Relaxed crystal structures

SrZr(AsO4)2 (C2/m), relaxed in r2SCANh:
{"group": "C2/m", "cell": {"a": 8.445, "b": 5.591, "c": 7.586, "beta": 92.06}, "sites": [["Sr", "2a", 0, 0, 0], ["Zr", "2c", 0, 0, 0.5], ["As", "4i", 0.3662, 0, 0.7286], ["O", "4i", 0.2371, 0, 0.5559], ["O", "4i", 0.2925, 0, 0.9262], ["O", "8j", 0.0207, 0.2514, 0.2946]]}

Sr3MgZr4(AsO4)8 (Cm), relaxed in r2SCANh:
{"group": "Cm", "cell": {"a": 14.652, "b": 11.163, "c": 11.187, "beta": 130.52}, "sites": [["Sr", "2a", 0, 0, 0], ["Sr", "4b", 0.2113, 0.2429, 0.4405], ["Mg", "2a", 0.4758, 0, 0.9712], ["Zr", "2a", 0.2286, 0, 0.9429], ["Zr", "2a", 0.7335, 0, 0.9749], ["Zr", "4b", 0.4761, 0.2445, 0.4776], ["As", "2a", 0.0313, 0, 0.3492], ["As", "2a", 0.4433, 0, 0.6402], ["As", "2a", 0.5081, 0, 0.303], ["As", "2a", 0.9336, 0, 0.6131], ["As", "4b", 0.1755, 0.2457, 0.0949], ["As", "4b", 0.2791, 0.2523, 0.8213], ["O", "2a", 0.0823, 0, 0.7133], ["O", "2a", 0.1154, 0, 0.2997], ["O", "2a", 0.3589, 0, 0.1838], ["O", "2a", 0.4002, 0, 0.7439], ["O", "2a", 0.5621, 0, 0.2101], ["O", "2a", 0.5914, 0, 0.7411], ["O", "2a", 0.8828, 0, 0.2047], ["O", "2a", 0.892, 0, 0.7168], ["O", "4b", 0.056, 0.3769, 0.4196], ["O", "4b", 0.0661, 0.1258, 0.4542], ["O", "4b", 0.0969, 0.2164, 0.1495], ["O", "4b", 0.1283, 0.2524, 0.7071], ["O", "4b", 0.1357, 0.3808, 0.0048], ["O", "4b", 0.1451, 0.1333, 0.9722], ["O", "4b", 0.3227, 0.3691, 0.9469], ["O", "4b", 0.3241, 0.2472, 0.2455], ["O", "4b", 0.3268, 0.2637, 0.7248], ["O", "4b", 0.3327, 0.1214, 0.9273], ["O", "4b", 0.3823, 0.3759, 0.4964], ["O", "4b", 0.3911, 0.1213, 0.5202]]}

NaSr3Zr4(AsO4)8 (P1), relaxed in r2SCANh:
{"group": "P1", "cell": {"a": 9.149, "b": 10.376, "c": 9.293, "alpha": 70.92, "beta": 74.17, "gamma": 108.3}, "sites": [["Na", "1a", -0.0332, -0.0358, 0.0237], ["Sr", "1a", 0.4724, -0.0415, 0.513], ["Sr", "1a", 0.0264, 0.5372, -0.0186], ["Sr", "1a", 0.541, 0.546, 0.468], ["Zr", "1a", 0.2324, 0.0106, 0.2359], ["Zr", "1a", 0.743, 0.0101, 0.7384], ["Zr", "1a", 0.2593, 0.4912, 0.2573], ["Zr", "1a", 0.7571, 0.4802, 0.7679], ["As", "1a", 0.5375, 0.3336, 0.2022], ["As", "1a", 0.4529, 0.6318, 0.8128], ["As", "1a", 0.0596, 0.3416, 0.6931], ["As", "1a", 0.9544, 0.6362, 0.3192], ["As", "1a", 0.5434, 0.8698, 0.1814], ["As", "1a", 0.4383, 0.1519, 0.8079], ["As", "1a", 0.0483, 0.8623, 0.6837], ["As", "1a", 0.9526, 0.163, 0.3], ["O", "1a", 0.386, 0.2327, 0.1601], ["O", "1a", 0.5888, 0.7918, 0.7987], ["O", "1a", 0.5733, 0.2356, 0.3544], ["O", "1a", 0.3546, 0.6644, 0.69], ["O", "1a", 0.5588, 0.5371, 0.7566], ["O", "1a", 0.4745, 0.4587, 0.2492], ["O", "1a", 0.7118, 0.4422, 1.0155], ["O", "1a", 0.304, 0.5275, 0.012], ["O", "1a", 0.9054, 0.228, 0.6665], ["O", "1a", 0.0974, 0.7815, 0.3204], ["O", "1a", 0.1301, 0.2513, 0.8272], ["O", "1a", 0.8506, 0.6796, 0.2054], ["O", "1a", 0.0527, 0.5396, 0.2532], ["O", "1a", 0.9742, 0.4412, 0.768], ["O", "1a", 0.224, 0.4593, 0.5052], ["O", "1a", 0.8067, 0.5207, 0.5198], ["O", "1a", 0.4052, 0.7142, 0.1886], ["O", "1a", 0.5921, 0.2653, 0.8372], ["O", "1a", 0.6172, 0.8247, 0.325], ["O", "1a", 0.379, 0.252, 0.6701], ["O", "1a", 0.5245, 0.0509, 0.7365], ["O", "1a", 0.4484, 0.9755, 0.2256], ["O", "1a", 0.6976, 0.9703, 0.9851], ["O", "1a", 0.2702, 0.0369, -0.0075], ["O", "1a", 0.9092, 0.6996, 0.7034], ["O", "1a", 0.1038, 0.271, 0.3385], ["O", "1a", 0.1525, 0.8248, 0.799], ["O", "1a", 0.9145, 0.2622, 0.1505], ["O", "1a", 0.0184, 0.0408, 0.252], ["O", "1a", 0.9428, 0.9575, 0.7373], ["O", "1a", 0.194, 0.968, 0.4832], ["O", "1a", 0.7821, 0.0543, 0.489]]}

Sr3Zr4Ge(AsO4)8 (Cm), relaxed in r2SCANh:
{"group": "Cm", "cell": {"a": 14.871, "b": 11.054, "c": 11.558, "beta": 129.02}, "sites": [["Sr", "2a", 0, 0, 0], ["Sr", "4b", 0.1963, 0.2614, 0.3956], ["Zr", "2a", 0.2332, 0, 0.9344], ["Zr", "2a", 0.7283, 0, 0.9358], ["Zr", "4b", 0.4661, 0.2529, 0.4633], ["Ge", "2a", 0.4335, 0, 0.8991], ["As", "2a", 0.0222, 0, 0.3114], ["As", "2a", 0.4299, 0, 0.6119], ["As", "2a", 0.5222, 0, 0.3102], ["As", "2a", 0.9441, 0, 0.6296], ["As", "4b", 0.1761, 0.2499, 0.0849], ["As", "4b", 0.2585, 0.2538, 0.7669], ["O", "2a", 0.088, 0, 0.7206], ["O", "2a", 0.1226, 0, 0.2906], ["O", "2a", 0.3728, 0, 0.6996], ["O", "2a", 0.395, 0, 0.1383], ["O", "2a", 0.5742, 0, 0.7248], ["O", "2a", 0.6376, 0, 0.3196], ["O", "2a", 0.8901, 0, 0.1434], ["O", "2a", 0.9142, 0, 0.7428], ["O", "4b", 0.0293, 0.3743, 0.3983], ["O", "4b", 0.0384, 0.1255, 0.4048], ["O", "4b", 0.0762, 0.2278, 0.1042], ["O", "4b", 0.115, 0.2495, 0.6759], ["O", "4b", 0.1592, 0.3711, 0.9871], ["O", "4b", 0.1726, 0.1273, 0.9948], ["O", "4b", 0.2931, 0.2597, 0.6588], ["O", "4b", 0.3049, 0.2591, 0.2555], ["O", "4b", 0.3081, 0.3697, 0.8889], ["O", "4b", 0.3121, 0.12, 0.8687], ["O", "4b", 0.3831, 0.1235, 0.5039], ["O", "4b", 0.3914, 0.3787, 0.5138]]}

SrZr(AsO4)2 (C2/m), no spin, relaxed in r2SCANh:
{"group": "C2/m", "cell": {"a": 8.442, "b": 5.59, "c": 7.585, "beta": 92.09}, "sites": [["Sr", "2a", 0, 0, 0], ["Zr", "2c", 0, 0, 0.5], ["As", "4i", 0.3664, 0, 0.7287], ["O", "4i", 0.2372, 0, 0.5559], ["O", "4i", 0.2928, 0, 0.9263], ["O", "8j", 0.0206, 0.2514, 0.2946]]}

Sr3PbZr4(AsO4)8 (C2), relaxed in PBEsol:
{"group": "C2", "cell": {"a": 15.268, "b": 11.133, "c": 11.169, "beta": 131.08}, "sites": [["Sr", "2a", 0, 0, 0], ["Sr", "4c", 0.249, 0.1664, 0.4983], ["Pb", "2a", 0, 0.5041, 0], ["Zr", "2b", 0, 0.1928, 0.5], ["Zr", "2b", 0, 0.6924, 0.5], ["Zr", "4c", 0.2491, 0.9724, 0.9988], ["As", "4c", 0.0684, 0.2204, 0.8661], ["As", "4c", 0.0684, 0.721, 0.8667], ["As", "4c", 0.1813, 0.9452, 0.6316], ["As", "4c", 0.1823, 0.4447, 0.6345], ["O", "4c", 0.0652, 0.6946, 0.2021], ["O", "4c", 0.0658, 0.1968, 0.2048], ["O", "4c", 0.0881, 0.713, 0.7347], ["O", "4c", 0.0888, 0.2126, 0.7347], ["O", "4c", 0.0982, 0.0615, 0.5015], ["O", "4c", 0.1001, 0.5617, 0.5051], ["O", "4c", 0.1216, 0.8557, 0.9624], ["O", "4c", 0.1265, 0.8106, 0.5352], ["O", "4c", 0.127, 0.3109, 0.5363], ["O", "4c", 0.1273, 0.3528, 0.9665], ["O", "4c", 0.1494, 0.1031, 0.9952], ["O", "4c", 0.1527, 0.6057, 0.9981], ["O", "4c", 0.162, 0.4527, 0.7662], ["O", "4c", 0.1622, 0.9534, 0.7643], ["O", "4c", 0.1837, 0.9694, 0.2951], ["O", "4c", 0.1857, 0.471, 0.3021]]}

Sr3CuZr4(AsO4)8 (P1), relaxed in PBEsol:
{"group": "P1", "cell": {"a": 9.188, "b": 10.33, "c": 9.194, "alpha": 68.92, "beta": 75.08, "gamma": 107.48}, "sites": [["Cu", "1a", -0.058, -0.0177, 0.0617], ["Sr", "1a", 0.4719, -0.0444, 0.5226], ["Sr", "1a", 0.0252, 0.5363, -0.0224], ["Sr", "1a", 0.5016, 0.53, 0.5049], ["Zr", "1a", 0.2517, 0.0228, 0.22], ["Zr", "1a", 0.7435, -0.0108, 0.7476], ["Zr", "1a", 0.2386, 0.4834, 0.2829], ["Zr", "1a", 0.7552, 0.4831, 0.7693], ["As", "1a", 0.5328, 0.3386, 0.2048], ["As", "1a", 0.4393, 0.6156, 0.8336], ["As", "1a", 0.0192, 0.304, 0.7292], ["As", "1a", 0.9657, 0.671, 0.3125], ["As", "1a", 0.5478, 0.8628, 0.1975], ["As", "1a", 0.4619, 0.1553, 0.7964], ["As", "1a", 0.0626, 0.8654, 0.6774], ["As", "1a", 0.9486, 0.1564, 0.3014], ["O", "1a", 0.3888, 0.2456, 0.1479], ["O", "1a", 0.5849, 0.7704, 0.8195], ["O", "1a", 0.5741, 0.2287, 0.3522], ["O", "1a", 0.346, 0.6526, 0.7003], ["O", "1a", 0.5377, 0.5129, 0.7821], ["O", "1a", 0.4569, 0.4538, 0.2655], ["O", "1a", 0.7095, 0.4603, 1.0159], ["O", "1a", 0.2841, 0.5198, 0.034], ["O", "1a", 0.8751, 0.2148, 0.6725], ["O", "1a", 0.1158, 0.7863, 0.3406], ["O", "1a", 0.0599, 0.1894, 0.8807], ["O", "1a", 0.8994, 0.7659, 0.1695], ["O", "1a", 0.0439, 0.5574, 0.2519], ["O", "1a", 0.9557, 0.4266, 0.7822], ["O", "1a", 0.1948, 0.4244, 0.541], ["O", "1a", 0.7965, 0.5525, 0.5062], ["O", "1a", 0.3995, 0.7026, 0.2199], ["O", "1a", 0.6128, 0.264, 0.8359], ["O", "1a", 0.6093, 0.8198, 0.3572], ["O", "1a", 0.4195, 0.2605, 0.6462], ["O", "1a", 0.5331, 0.0318, 0.7525], ["O", "1a", 0.4656, 0.9871, 0.2112], ["O", "1a", 0.7195, 0.9437, 1.0074], ["O", "1a", 0.2892, 0.0403, -0.0142], ["O", "1a", 0.9215, 0.6998, 0.7015], ["O", "1a", 0.0943, 0.2629, 0.3471], ["O", "1a", 0.1721, 0.8225, 0.7909], ["O", "1a", 0.8997, 0.2606, 0.1573], ["O", "1a", 0.0243, 0.044, 0.2292], ["O", "1a", 0.9524, 0.9565, 0.7357], ["O", "1a", 0.2064, 0.983, 0.4719], ["O", "1a", 0.7832, 0.0303, 0.4964]]}

Sr3MgZr4(AsO4)8 (Cm), no spin, relaxed in r2SCANh:
{"group": "Cm", "cell": {"a": 14.652, "b": 11.163, "c": 11.187, "beta": 130.52}, "sites": [["Sr", "2a", 0, 0, 0], ["Sr", "4b", 0.2113, 0.2429, 0.4406], ["Mg", "2a", 0.4759, 0, 0.9713], ["Zr", "2a", 0.2287, 0, 0.9429], ["Zr", "2a", 0.7335, 0, 0.975], ["Zr", "4b", 0.4761, 0.2445, 0.4776], ["As", "2a", 0.0314, 0, 0.3493], ["As", "2a", 0.4433, 0, 0.6402], ["As", "2a", 0.5082, 0, 0.303], ["As", "2a", 0.9336, 0, 0.613], ["As", "4b", 0.1755, 0.2457, 0.0949], ["As", "4b", 0.2791, 0.2523, 0.8214], ["O", "2a", 0.0823, 0, 0.7133], ["O", "2a", 0.1154, 0, 0.2997], ["O", "2a", 0.359, 0, 0.1839], ["O", "2a", 0.4002, 0, 0.7439], ["O", "2a", 0.5621, 0, 0.2101], ["O", "2a", 0.5915, 0, 0.7412], ["O", "2a", 0.8828, 0, 0.2049], ["O", "2a", 0.892, 0, 0.7168], ["O", "4b", 0.056, 0.3769, 0.4197], ["O", "4b", 0.0662, 0.1258, 0.4543], ["O", "4b", 0.097, 0.2164, 0.1495], ["O", "4b", 0.1283, 0.2524, 0.7071], ["O", "4b", 0.1357, 0.3808, 0.0049], ["O", "4b", 0.1451, 0.1333, 0.9723], ["O", "4b", 0.3228, 0.3691, 0.947], ["O", "4b", 0.3241, 0.2472, 0.2455], ["O", "4b", 0.3268, 0.2637, 0.7249], ["O", "4b", 0.3327, 0.1214, 0.9274], ["O", "4b", 0.3823, 0.3759, 0.4964], ["O", "4b", 0.3912, 0.1213, 0.5203]]}

Sr3MgZr4(AsO4)8 (Cm), relaxed in PBEsol:
{"group": "Cm", "cell": {"a": 14.582, "b": 11.177, "c": 11.19, "beta": 130.05}, "sites": [["Sr", "2a", 0, 0, 0], ["Sr", "4b", 0.2076, 0.2424, 0.4341], ["Mg", "2a", 0.4801, 0, 0.9707], ["Zr", "2a", 0.2278, 0, 0.9394], ["Zr", "2a", 0.7314, 0, 0.9692], ["Zr", "4b", 0.473, 0.2447, 0.4739], ["As", "2a", 0.0292, 0, 0.3442], ["As", "2a", 0.4408, 0, 0.6372], ["As", "2a", 0.5052, 0, 0.2981], ["As", "2a", 0.9328, 0, 0.6139], ["As", "4b", 0.1722, 0.2462, 0.0912], ["As", "4b", 0.2754, 0.2518, 0.8139], ["O", "2a", 0.0825, 0, 0.7115], ["O", "2a", 0.1165, 0, 0.297], ["O", "2a", 0.3548, 0, 0.1792], ["O", "2a", 0.3963, 0, 0.741], ["O", "2a", 0.5621, 0, 0.2068], ["O", "2a", 0.5902, 0, 0.7375], ["O", "2a", 0.8799, 0, 0.1971], ["O", "2a", 0.8926, 0, 0.7211], ["O", "4b", 0.0534, 0.3758, 0.4156], ["O", "4b", 0.0638, 0.1266, 0.45], ["O", "4b", 0.0913, 0.2152, 0.1446], ["O", "4b", 0.1233, 0.2523, 0.7016], ["O", "4b", 0.1317, 0.3831, 0.0012], ["O", "4b", 0.1431, 0.1332, 0.9682], ["O", "4b", 0.3198, 0.3698, 0.9408], ["O", "4b", 0.3214, 0.2488, 0.2443], ["O", "4b", 0.3222, 0.2629, 0.7146], ["O", "4b", 0.3313, 0.1211, 0.9235], ["O", "4b", 0.3798, 0.3754, 0.4951], ["O", "4b", 0.3876, 0.1216, 0.5154]]}

Sr3AuZr4(AsO4)8 (P1), relaxed in PBEsol:
{"group": "P1", "cell": {"a": 9.179, "b": 10.417, "c": 9.443, "alpha": 68.74, "beta": 73.7, "gamma": 107.6}, "sites": [["Au", "1a", -0.0091, -0.0186, 0.008], ["Sr", "1a", 0.4788, -0.0386, 0.518], ["Sr", "1a", 0.0322, 0.5265, -0.023], ["Sr", "1a", 0.5209, 0.528, 0.488], ["Zr", "1a", 0.252, 0.0212, 0.2277], ["Zr", "1a", 0.741, -0.0071, 0.75], ["Zr", "1a", 0.2538, 0.4917, 0.2695], ["Zr", "1a", 0.7573, 0.4834, 0.7607], ["As", "1a", 0.5418, 0.3433, 0.1949], ["As", "1a", 0.4495, 0.6208, 0.8294], ["As", "1a", 0.0326, 0.3188, 0.7122], ["As", "1a", 0.9734, 0.6624, 0.3066], ["As", "1a", 0.553, 0.8674, 0.1889], ["As", "1a", 0.4507, 0.1512, 0.8005], ["As", "1a", 0.0543, 0.8606, 0.6692], ["As", "1a", 0.9555, 0.158, 0.3177], ["O", "1a", 0.3889, 0.2456, 0.1536], ["O", "1a", 0.5979, 0.7697, 0.821], ["O", "1a", 0.5899, 0.2376, 0.3334], ["O", "1a", 0.3465, 0.6681, 0.7146], ["O", "1a", 0.5453, 0.524, 0.7609], ["O", "1a", 0.473, 0.4603, 0.2557], ["O", "1a", 0.7166, 0.4631, 0.9995], ["O", "1a", 0.2965, 0.5107, 0.0332], ["O", "1a", 0.8771, 0.2181, 0.6785], ["O", "1a", 0.125, 0.7863, 0.3221], ["O", "1a", 0.088, 0.2177, 0.8538], ["O", "1a", 0.89, 0.7427, 0.1783], ["O", "1a", 0.0556, 0.556, 0.2403], ["O", "1a", 0.9631, 0.435, 0.7714], ["O", "1a", 0.2088, 0.4435, 0.5215], ["O", "1a", 0.8048, 0.5393, 0.5033], ["O", "1a", 0.4097, 0.7135, 0.197], ["O", "1a", 0.5969, 0.2629, 0.8385], ["O", "1a", 0.5921, 0.8134, 0.3576], ["O", "1a", 0.4233, 0.2515, 0.6392], ["O", "1a", 0.5164, 0.0189, 0.7776], ["O", "1a", 0.4776, 0.9978, 0.1858], ["O", "1a", 0.7311, 0.945, 1.0006], ["O", "1a", 0.2632, 0.0472, -0.0108], ["O", "1a", 0.913, 0.7072, 0.6753], ["O", "1a", 0.0947, 0.2703, 0.3612], ["O", "1a", 0.1365, 0.8097, 0.8039], ["O", "1a", 0.9228, 0.2552, 0.1591], ["O", "1a", 0.027, 0.0325, 0.2874], ["O", "1a", 0.9592, 0.9707, 0.6994], ["O", "1a", 0.2237, 0.9664, 0.4731], ["O", "1a", 0.7715, 0.0469, 0.5047]]}

Sr3PbZr4(AsO4)8 (C2/m), no spin, relaxed in r2SCANh:
{"group": "C2/m", "cell": {"a": 15.189, "b": 11.188, "c": 11.172, "beta": 130.82}, "sites": [["Sr", "2a", 0, 0, 0], ["Sr", "4f", 0.25, 0.25, 0.5], ["Pb", "2b", 0, 0.5, 0], ["Zr", "4h", 0, 0.25, 0.5], ["Zr", "4i", 0.2503, 0, 0.0006], ["As", "4i", 0.1817, 0, 0.6338], ["As", "4i", 0.319, 0, 0.3661], ["As", "8j", 0.0684, 0.2491, 0.8653], ["O", "4i", 0.1619, 0, 0.7645], ["O", "4i", 0.1834, 0, 0.292], ["O", "4i", 0.3168, 0, 0.7044], ["O", "4i", 0.3409, 0, 0.2373], ["O", "8j", 0.0672, 0.2485, 0.2087], ["O", "8j", 0.0902, 0.2492, 0.7365], ["O", "8j", 0.1133, 0.1242, 0.5214], ["O", "8j", 0.113, 0.3757, 0.5212], ["O", "8j", 0.1366, 0.1252, 0.9786], ["O", "8j", 0.1376, 0.373, 0.9787]]}

Sr3AgZr4(AsO4)8 (P1), relaxed in r2SCANh:
{"group": "P1", "cell": {"a": 9.216, "b": 10.278, "c": 9.41, "alpha": 69.67, "beta": 73.68, "gamma": 108.76}, "sites": [["Ag", "1a", -0.0091, -0.0118, 0.0029], ["Sr", "1a", 0.4793, -0.0291, 0.5092], ["Sr", "1a", 0.0266, 0.5239, -0.0203], ["Sr", "1a", 0.5177, 0.5241, 0.4881], ["Zr", "1a", 0.2517, 0.0224, 0.2255], ["Zr", "1a", 0.7407, -0.0067, 0.75], ["Zr", "1a", 0.2509, 0.494, 0.2632], ["Zr", "1a", 0.7549, 0.4879, 0.7559], ["As", "1a", 0.5452, 0.355, 0.1866], ["As", "1a", 0.4487, 0.6211, 0.8277], ["As", "1a", 0.0347, 0.33, 0.7034], ["As", "1a", 0.969, 0.6592, 0.3064], ["As", "1a", 0.5513, 0.8714, 0.1836], ["As", "1a", 0.4469, 0.1451, 0.8019], ["As", "1a", 0.0526, 0.8673, 0.6671], ["As", "1a", 0.9501, 0.1503, 0.3152], ["O", "1a", 0.3934, 0.2516, 0.1474], ["O", "1a", 0.599, 0.7629, 0.8299], ["O", "1a", 0.5945, 0.2556, 0.3248], ["O", "1a", 0.3559, 0.6753, 0.7084], ["O", "1a", 0.5394, 0.5209, 0.7622], ["O", "1a", 0.4734, 0.4699, 0.2468], ["O", "1a", 0.7188, 0.4724, 0.9934], ["O", "1a", 0.2913, 0.5103, 0.0274], ["O", "1a", 0.8804, 0.2249, 0.6705], ["O", "1a", 0.1213, 0.7836, 0.3237], ["O", "1a", 0.0886, 0.2323, 0.8438], ["O", "1a", 0.8921, 0.7396, 0.1773], ["O", "1a", 0.049, 0.551, 0.2432], ["O", "1a", 0.9647, 0.4458, 0.7615], ["O", "1a", 0.209, 0.4513, 0.5133], ["O", "1a", 0.8018, 0.5377, 0.5016], ["O", "1a", 0.4061, 0.7239, 0.1817], ["O", "1a", 0.5943, 0.2608, 0.8368], ["O", "1a", 0.5911, 0.8128, 0.3486], ["O", "1a", 0.4167, 0.2399, 0.6433], ["O", "1a", 0.5158, 0.0164, 0.7754], ["O", "1a", 0.4755, 0.9987, 0.1927], ["O", "1a", 0.7294, 0.9559, 0.9976], ["O", "1a", 0.2622, 0.0427, -0.0122], ["O", "1a", 0.9077, 0.7193, 0.6659], ["O", "1a", 0.0932, 0.2659, 0.3538], ["O", "1a", 0.1376, 0.8113, 0.7942], ["O", "1a", 0.9064, 0.2437, 0.1674], ["O", "1a", 0.0248, 0.0325, 0.2689], ["O", "1a", 0.9614, 0.9734, 0.715], ["O", "1a", 0.2166, 0.9792, 0.47], ["O", "1a", 0.7735, 0.0345, 0.506]]}

Sr3Zr4Sn(AsO4)8 (Cm), relaxed in r2SCANh:
{"group": "Cm", "cell": {"a": 15.03, "b": 11.109, "c": 11.575, "beta": 130.44}, "sites": [["Sr", "2a", 0, 0, 0], ["Sr", "4b", 0.218, 0.2595, 0.4136], ["Zr", "2a", 0.2182, 0, 0.9445], ["Zr", "2a", 0.7122, 0, 0.941], ["Zr", "4b", 0.0044, 0.2524, 0.47], ["Sn", "2a", 0.48, 0, 0.9388], ["As", "2a", 0.1847, 0, 0.6134], ["As", "2a", 0.3056, 0, 0.3237], ["As", "2a", 0.6885, 0, 0.6252], ["As", "2a", 0.8039, 0, 0.3266], ["As", "4b", 0.0274, 0.246, 0.7868], ["As", "4b", 0.4126, 0.2507, 0.0878], ["O", "2a", 0.1493, 0, 0.7238], ["O", "2a", 0.1791, 0, 0.286], ["O", "2a", 0.2889, 0, 0.1657], ["O", "2a", 0.3281, 0, 0.7086], ["O", "2a", 0.6388, 0, 0.7206], ["O", "2a", 0.6922, 0, 0.323], ["O", "2a", 0.7697, 0, 0.1574], ["O", "2a", 0.8302, 0, 0.7336], ["O", "4b", 0.0377, 0.2331, 0.1233], ["O", "4b", 0.0756, 0.2487, 0.6902], ["O", "4b", 0.0818, 0.3757, 0.8938], ["O", "4b", 0.0967, 0.1277, 0.9081], ["O", "4b", 0.1238, 0.1235, 0.5021], ["O", "4b", 0.125, 0.3779, 0.5088], ["O", "4b", 0.3328, 0.3747, 0.9904], ["O", "4b", 0.3357, 0.129, 0.9824], ["O", "4b", 0.3793, 0.125, 0.4244], ["O", "4b", 0.3821, 0.3748, 0.4205], ["O", "4b", 0.3859, 0.2566, 0.6832], ["O", "4b", 0.4342, 0.2441, 0.2486]]}

Sr3Zr4V(AsO4)8 (C2), relaxed in r2SCANh:
{"group": "C2", "cell": {"a": 14.721, "b": 11.162, "c": 10.992, "beta": 130.62}, "sites": [["Sr", "2a", 0, 0, 0], ["Sr", "4c", 0.2485, 0.7736, 0.4957], ["Zr", "2b", 0, 0.2577, 0.5], ["Zr", "2b", 0, 0.7674, 0.5], ["Zr", "4c", 0.2331, 0.5036, 0.9801], ["V", "2a", 0, 0.5036, 0], ["As", "4c", 0.0642, 0.2494, 0.8695], ["As", "4c", 0.0673, 0.759, 0.8729], ["As", "4c", 0.1747, 0.5119, 0.6205], ["As", "4c", 0.1967, 0.0123, 0.6588], ["O", "4c", 0.0689, 0.7869, 0.1985], ["O", "4c", 0.0744, 0.2264, 0.2089], ["O", "4c", 0.0872, 0.7592, 0.7389], ["O", "4c", 0.0878, 0.2543, 0.7392], ["O", "4c", 0.1012, 0.3899, 0.5017], ["O", "4c", 0.1123, 0.623, 0.9662], ["O", "4c", 0.1125, 0.3845, 0.9674], ["O", "4c", 0.1135, 0.6409, 0.5151], ["O", "4c", 0.1221, 0.8929, 0.5346], ["O", "4c", 0.1317, 0.1381, 0.5458], ["O", "4c", 0.1451, 0.5106, 0.744], ["O", "4c", 0.1515, 0.1343, 0.9955], ["O", "4c", 0.1577, 0.8716, 0.0017], ["O", "4c", 0.16, 0.5044, 0.2536], ["O", "4c", 0.1633, 0.0089, 0.7776], ["O", "4c", 0.1868, 0.999, 0.304]]}

LiSr3Zr4(AsO4)8 (P1), relaxed in r2SCANh:
{"group": "P1", "cell": {"a": 9.177, "b": 10.425, "c": 9.263, "alpha": 72.07, "beta": 73.94, "gamma": 108.93}, "sites": [["Li", "1a", 0.0782, 0.1031, -0.0181], ["Sr", "1a", 0.4606, -0.0486, 0.5281], ["Sr", "1a", 0.0402, 0.5497, -0.0291], ["Sr", "1a", 0.538, 0.5381, 0.472], ["Zr", "1a", 0.2341, 0.0116, 0.2269], ["Zr", "1a", 0.7459, 0.0111, 0.7559], ["Zr", "1a", 0.2632, 0.485, 0.2665], ["Zr", "1a", 0.7625, 0.496, 0.7536], ["As", "1a", 0.5566, 0.3377, 0.1901], ["As", "1a", 0.4592, 0.6358, 0.8224], ["As", "1a", 0.0551, 0.3547, 0.7013], ["As", "1a", 0.9508, 0.6307, 0.3069], ["As", "1a", 0.5456, 0.864, 0.1937], ["As", "1a", 0.4599, 0.1668, 0.792], ["As", "1a", 0.0456, 0.8726, 0.6748], ["As", "1a", 0.9385, 0.1561, 0.3134], ["O", "1a", 0.4025, 0.2271, 0.1594], ["O", "1a", 0.5996, 0.7887, 0.8168], ["O", "1a", 0.619, 0.2413, 0.3244], ["O", "1a", 0.3507, 0.6755, 0.7143], ["O", "1a", 0.5561, 0.542, 0.75], ["O", "1a", 0.4721, 0.4364, 0.2679], ["O", "1a", 0.7236, 0.4547, 1.0048], ["O", "1a", 0.3139, 0.5207, 0.0212], ["O", "1a", 0.9008, 0.2319, 0.68], ["O", "1a", 0.0801, 0.7961, 0.2884], ["O", "1a", 0.1093, 0.2893, 0.8517], ["O", "1a", 0.839, 0.6332, 0.1959], ["O", "1a", 0.0706, 0.5454, 0.2526], ["O", "1a", 0.9848, 0.4789, 0.7373], ["O", "1a", 0.2227, 0.4539, 0.5116], ["O", "1a", 0.8102, 0.5302, 0.5099], ["O", "1a", 0.4248, 0.701, 0.1988], ["O", "1a", 0.6091, 0.2763, 0.8319], ["O", "1a", 0.6089, 0.8271, 0.3457], ["O", "1a", 0.4273, 0.2606, 0.6367], ["O", "1a", 0.5279, 0.0418, 0.7545], ["O", "1a", 0.4289, 0.9552, 0.2346], ["O", "1a", 0.6978, 0.972, 0.999], ["O", "1a", 0.2811, 0.0687, -0.0256], ["O", "1a", 0.8957, 0.7186, 0.6909], ["O", "1a", 0.093, 0.2705, 0.3408], ["O", "1a", 0.1549, 0.8276, 0.7796], ["O", "1a", 0.8735, 0.2525, 0.1795], ["O", "1a", 0.0258, 0.0656, 0.2226], ["O", "1a", 0.9574, 0.977, 0.7296], ["O", "1a", 0.1875, 0.9758, 0.4721], ["O", "1a", 0.7755, 0.042, 0.5007]]}

Sr3Zr4Sn(AsO4)8 (C2), no spin, relaxed in r2SCANh:
{"group": "C2", "cell": {"a": 15.31, "b": 11.143, "c": 11.09, "beta": 130.67}, "sites": [["Sr", "2a", 0, 0, 0], ["Sr", "4c", 0.2452, 0.1694, 0.4923], ["Sn", "2a", 0, 0.5233, 0], ["Zr", "2b", 0, 0.1957, 0.5], ["Zr", "2b", 0, 0.6949, 0.5], ["Zr", "4c", 0.248, 0.9686, 0.9951], ["As", "4c", 0.0721, 0.2182, 0.8695], ["As", "4c", 0.0724, 0.7178, 0.8739], ["As", "4c", 0.1777, 0.9484, 0.6253], ["As", "4c", 0.1816, 0.4465, 0.6348], ["O", "4c", 0.0563, 0.687, 0.1832], ["O", "4c", 0.0605, 0.1974, 0.2012], ["O", "4c", 0.0852, 0.7093, 0.736], ["O", "4c", 0.0899, 0.2123, 0.7358], ["O", "4c", 0.0954, 0.0636, 0.498], ["O", "4c", 0.1028, 0.5645, 0.5109], ["O", "4c", 0.1216, 0.8525, 0.963], ["O", "4c", 0.1233, 0.8145, 0.5313], ["O", "4c", 0.1252, 0.3155, 0.5346], ["O", "4c", 0.137, 0.3449, 0.9744], ["O", "4c", 0.1488, 0.0994, 0.9926], ["O", "4c", 0.1548, 0.6041, 1.0039], ["O", "4c", 0.1633, 0.4527, 0.7679], ["O", "4c", 0.1597, 0.9538, 0.7589], ["O", "4c", 0.1861, 0.9681, 0.2959], ["O", "4c", 0.1928, 0.4748, 0.3124]]}
